Relaxed structures: I41/amd ZrSiO4(100) on R-3m NaErS2(0001)

2 cells of ZrSiO4(100) on 6 of NaErS2(0001), with [010] along [1-100]; the film is strained by +2.6% and −2.0% in the plane and +0.5% along its normal. The learned potential PET-MAD placed the film on the substrate, for up to three pairs of terminations. DFT then relaxed up to 6 Å on each side of the interface, with the rest of the substrate held and the rest of the film rigid, and the same atoms of each slab alone.

The interface (18 Er, 18 Na, 96 O, 36 S, 24 Si and 24 Zr atoms), relaxed in r2SCAN+rVV10:
216
Lattice="-5.871 -3.3896 0 5.871 -10.1688 0 0 0 53.76" pbc="T T F"
Na 1.93 -10.185 7.09
Na -0.027 -6.795 7.09
Na -1.984 -3.406 7.09
S 0.003 -11.295 8.508
S -1.954 -7.906 8.508
S 1.949 -7.914 8.454
S -3.911 -4.516 8.508
S -0.008 -4.524 8.454
S -1.965 -1.135 8.454
Er -0.021 -9.051 10.042
Er 3.93 -9.032 9.987
Er -1.978 -5.661 10.042
Er 1.973 -5.642 9.987
Er -3.935 -2.272 10.042
Er 0.016 -2.252 9.987
S 1.975 -10.156 11.541
S 0.018 -6.767 11.541
S 3.894 -6.79 11.545
S -1.939 -3.377 11.541
S 1.937 -3.4 11.545
S -0.02 -0.011 11.545
Na 0 -11.299 13.324
Na -1.957 -7.909 13.324
Na 1.957 -7.909 13.324
Na -3.914 -4.52 13.324
Na 0 -4.519 13.324
Na -1.957 -1.13 13.324
S 0 -9.039 15.1
S 3.914 -9.039 15.1
S -1.957 -5.649 15.1
S 1.957 -5.649 15.1
S -3.914 -2.26 15.1
S 0 -2.26 15.1
Er 1.957 -10.169 16.597
Er 0 -6.779 16.597
Er 3.914 -6.779 16.597
Er -1.957 -3.39 16.597
Er 1.957 -3.39 16.597
Er 0 0 16.597
S 0 -11.299 18.094
S -1.957 -7.909 18.094
S 1.957 -7.909 18.094
S -3.914 -4.52 18.094
S 0 -4.519 18.094
S -1.957 -1.13 18.094
Na 0 -9.039 19.87
Na 3.914 -9.039 19.87
Na -1.957 -5.649 19.87
Na 1.957 -5.649 19.87
Na -3.914 -2.26 19.87
Na 0 -2.26 19.87
S -3.915 -6.761 21.632
S 0.007 -6.785 21.629
S 0.001 -13.538 21.695
S -1.926 -10.181 21.655
S 1.928 -10.197 21.707
S -1.982 -3.37 21.669
Er -1.972 -7.931 23.119
Er 1.976 -7.896 23.145
Er 0.021 -4.503 23.102
Er -0.023 -11.306 23.238
Er 3.928 -11.286 23.197
Er -3.95 -4.522 23.175
S -1.965 -5.677 24.521
S 3.9 -9.019 24.612
S 1.98 -5.646 24.643
S -0.033 -8.963 24.714
S 0.001 -2.267 24.691
S -3.891 -2.305 24.792
Na -0.061 -6.566 26.001
Na 1.949 -10.117 26.078
Na -1.828 -3.615 26.059
O 0.268 -10.467 27.726
O 3.55 -9.657 27.739
O -2.735 -5.328 27.701
O 0.637 -4.565 27.691
O -0.548 -6.796 28.632
Si -2.147 -6.406 28.749
O -1.514 -3.115 28.667
O 0.269 -13.074 28.807
O 2.387 -11.886 28.831
Si 0.79 -11.522 28.821
Si 3.027 -8.567 28.804
O 1.429 -8.19 28.771
O -2.656 -7.967 28.774
O 3.546 -7.012 28.776
Si 0.086 -3.496 28.763
O 0.596 -1.941 28.814
Zr -0.635 -9.029 28.884
Zr 1.551 -5.952 28.91
Zr -3.612 -3.944 28.933
Zr -1.418 -0.895 28.918
O 0.286 -10.654 30.129
O 3.521 -9.408 30.134
O -2.594 -5.566 30.104
O 0.551 -4.35 30.102
O -0.848 -8.618 30.954
O 1.739 -6.35 30.97
O -3.791 -3.565 30.984
O -1.209 -1.283 30.97
O -0.06 -12.508 32.195
O 2.088 -11.263 32.191
Zr 0.077 -10.254 32.19
Zr 3.737 -9.816 32.193
O 1.726 -8.81 32.193
Si -1.394 -7.701 32.185
O 3.876 -7.564 32.198
O -2.991 -7.42 32.188
Si 2.28 -7.288 32.19
O -0.842 -6.177 32.199
Zr -2.852 -5.179 32.189
Zr 0.801 -4.732 32.188
O -1.209 -3.732 32.196
Si -4.335 -2.616 32.195
O 0.939 -2.49 32.188
Si -0.658 -2.209 32.192
O -0.862 -8.62 33.41
O 1.745 -6.37 33.409
O -3.798 -3.536 33.41
O -1.191 -1.285 33.409
O 0.277 -10.606 34.286
O 3.538 -9.468 34.286
O -2.658 -5.521 34.286
O 0.602 -4.384 34.286
O 0.267 -13.054 35.507
O 2.411 -11.818 35.507
Si 0.815 -11.529 35.507
Zr -0.661 -8.982 35.508
Si 3.002 -8.546 35.507
O 1.405 -8.253 35.508
O -2.668 -7.97 35.507
O 3.55 -7.021 35.507
O -0.525 -6.734 35.507
Si -2.121 -6.445 35.507
Zr 1.541 -6.01 35.507
Zr -3.596 -3.897 35.508
Si 0.066 -3.461 35.507
O -1.53 -3.169 35.508
O 0.615 -1.937 35.507
Zr -1.395 -0.926 35.507
O 0.277 -10.607 36.728
O 3.541 -9.467 36.729
O -2.659 -5.522 36.728
O 0.605 -4.383 36.729
O -0.865 -8.621 37.604
O 1.745 -6.369 37.605
O -3.801 -3.537 37.604
O -1.191 -1.284 37.605
O -0.062 -12.49 38.827
O 2.082 -11.258 38.826
Zr 0.073 -10.247 38.826
Zr 3.743 -9.829 38.826
O 1.735 -8.817 38.826
Si -1.402 -7.698 38.826
O 3.878 -7.581 38.826
O -2.998 -7.406 38.827
Si 2.283 -7.292 38.825
O -0.853 -6.174 38.826
Zr -2.863 -5.163 38.826
Zr 0.807 -4.745 38.826
O -1.201 -3.733 38.826
Si -4.337 -2.614 38.826
O 0.943 -2.497 38.826
Si -0.653 -2.208 38.825
O -0.862 -8.62 40.048
O 1.745 -6.37 40.047
O -3.798 -3.536 40.048
O -1.191 -1.285 40.047
O 0.277 -10.606 40.923
O 3.538 -9.468 40.923
O -2.658 -5.521 40.923
O 0.602 -4.384 40.923
O 0.257 -13.051 42.136
O 2.406 -11.809 42.136
Si 0.81 -11.528 42.14
Zr -0.668 -8.967 42.145
Si 3.005 -8.548 42.142
O 1.409 -8.267 42.138
O -2.679 -7.966 42.136
O 3.558 -7.026 42.136
O -0.53 -6.724 42.136
Si -2.125 -6.444 42.14
Zr 1.548 -6.026 42.145
Zr -3.603 -3.883 42.145
Si 0.07 -3.464 42.142
O -1.526 -3.183 42.138
O 0.623 -1.941 42.136
Zr -1.388 -0.941 42.145
O 0.27 -10.592 43.359
O 3.545 -9.485 43.36
O -2.665 -5.508 43.359
O 0.609 -4.4 43.36
O -0.898 -8.574 44.22
O 1.774 -6.423 44.22
O -3.833 -3.49 44.22
O -1.161 -1.338 44.22
Zr 0.043 -10.206 45.408
Zr 3.769 -9.88 45.407
Zr -2.893 -5.121 45.408
Zr 0.833 -4.795 45.407
O -0.051 -12.459 45.582
O 2.042 -11.25 45.582
O 1.769 -8.833 45.58
Si -1.383 -7.735 45.568
O 3.862 -7.624 45.581
O -2.987 -7.374 45.582
Si 2.259 -7.264 45.566
O -0.893 -6.166 45.582
O -1.167 -3.749 45.58
Si -4.318 -2.651 45.568
O 0.927 -2.539 45.581
Si -0.677 -2.18 45.566
O -0.78 -8.78 46.634
O 1.657 -6.219 46.633
O -3.715 -3.696 46.634
O -1.279 -1.135 46.633

The strained slab of I41/amd ZrSiO4(100) alone (96 O, 24 Si and 24 Zr atoms), relaxed in r2SCAN+rVV10:
144
Lattice="-5.871 -3.3896 0 5.871 -10.1688 0 0 0 32" pbc="T T F"
O 0.182 -10.444 6.536
O 3.621 -9.621 6.536
O -2.753 -5.359 6.536
O 0.685 -4.537 6.536
O 0.3 -13.061 7.587
O 2.39 -11.854 7.587
Si 0.787 -11.492 7.601
Si 3.016 -8.573 7.6
O 1.414 -8.211 7.587
O -2.636 -7.977 7.587
O 3.503 -7.004 7.586
O -0.546 -6.769 7.587
Si -2.148 -6.408 7.601
Si 0.081 -3.488 7.6
O -1.522 -3.126 7.587
O 0.568 -1.919 7.586
Zr -0.642 -9.017 7.757
Zr 1.51 -5.963 7.757
Zr -3.577 -3.932 7.757
Zr -1.426 -0.879 7.757
O 0.303 -10.652 8.945
O 3.501 -9.412 8.945
O -2.633 -5.568 8.945
O 0.566 -4.327 8.945
O -0.862 -8.633 9.809
O 1.732 -6.345 9.808
O -3.797 -3.549 9.809
O -1.204 -1.26 9.808
O -0.063 -12.498 11.028
O 2.086 -11.255 11.026
Zr 0.075 -10.254 11.022
Zr 3.731 -9.807 11.022
O 1.72 -8.806 11.026
Si -1.403 -7.694 11.026
O 3.869 -7.564 11.027
O -2.999 -7.413 11.028
Si 2.273 -7.283 11.026
O -0.849 -6.171 11.026
Zr -2.86 -5.17 11.022
Zr 0.795 -4.723 11.022
O -1.216 -3.722 11.026
Si -4.338 -2.609 11.026
O 0.934 -2.479 11.027
Si -0.662 -2.199 11.026
O -0.868 -8.613 12.244
O 1.739 -6.363 12.243
O -3.803 -3.529 12.244
O -1.196 -1.278 12.243
O 0.272 -10.599 13.12
O 3.533 -9.461 13.12
O -2.663 -5.515 13.12
O 0.597 -4.377 13.12
O 0.262 -13.047 14.341
O 2.405 -11.811 14.341
Si 0.81 -11.522 14.341
Zr -0.666 -8.975 14.342
Si 2.996 -8.539 14.341
O 1.4 -8.246 14.342
O -2.674 -7.963 14.341
O 3.545 -7.015 14.341
O -0.53 -6.727 14.341
Si -2.126 -6.438 14.341
Zr 1.535 -6.003 14.341
Zr -3.601 -3.89 14.342
Si 0.061 -3.454 14.341
O -1.535 -3.162 14.342
O 0.61 -1.93 14.341
Zr -1.4 -0.919 14.341
O 0.272 -10.6 15.562
O 3.536 -9.46 15.563
O -2.664 -5.515 15.562
O 0.6 -4.376 15.563
O -0.87 -8.614 16.438
O 1.74 -6.362 16.439
O -3.806 -3.53 16.438
O -1.196 -1.278 16.439
O -0.068 -12.484 17.661
O 2.077 -11.252 17.66
Zr 0.068 -10.24 17.66
Zr 3.737 -9.822 17.66
O 1.73 -8.81 17.66
Si -1.407 -7.691 17.66
O 3.873 -7.574 17.66
O -3.003 -7.399 17.661
Si 2.277 -7.285 17.659
O -0.858 -6.167 17.66
Zr -2.868 -5.156 17.66
Zr 0.802 -4.738 17.66
O -1.206 -3.726 17.66
Si -4.342 -2.607 17.66
O 0.938 -2.49 17.66
Si -0.658 -2.201 17.659
O -0.868 -8.613 18.882
O 1.739 -6.363 18.881
O -3.803 -3.529 18.882
O -1.196 -1.278 18.881
O 0.272 -10.599 19.757
O 3.533 -9.461 19.757
O -2.663 -5.515 19.757
O 0.597 -4.377 19.757
O 0.251 -13.044 20.97
O 2.4 -11.802 20.97
Si 0.805 -11.521 20.974
Zr -0.673 -8.96 20.98
Si 3 -8.542 20.976
O 1.404 -8.26 20.972
O -2.684 -7.96 20.97
O 3.553 -7.019 20.97
O -0.535 -6.717 20.97
Si -2.131 -6.437 20.974
Zr 1.543 -6.019 20.979
Zr -3.608 -3.876 20.98
Si 0.064 -3.457 20.976
O -1.532 -3.176 20.972
O 0.617 -1.934 20.97
Zr -1.393 -0.934 20.979
O 0.265 -10.585 22.193
O 3.539 -9.478 22.194
O -2.67 -5.501 22.193
O 0.604 -4.394 22.194
O -0.903 -8.567 23.054
O 1.769 -6.416 23.054
O -3.838 -3.483 23.054
O -1.167 -1.331 23.054
Zr 0.038 -10.199 24.242
Zr 3.763 -9.873 24.241
Zr -2.898 -5.114 24.242
Zr 0.828 -4.788 24.241
O -0.056 -12.452 24.416
O 2.037 -11.243 24.416
O 1.763 -8.826 24.414
Si -1.388 -7.728 24.402
O 3.857 -7.617 24.415
O -2.992 -7.367 24.416
Si 2.253 -7.258 24.4
O -0.898 -6.159 24.416
O -1.172 -3.742 24.414
Si -4.324 -2.644 24.402
O 0.922 -2.532 24.415
Si -0.682 -2.173 24.4
O -0.785 -8.773 25.468
O 1.651 -6.212 25.467
O -3.721 -3.689 25.468
O -1.284 -1.128 25.467
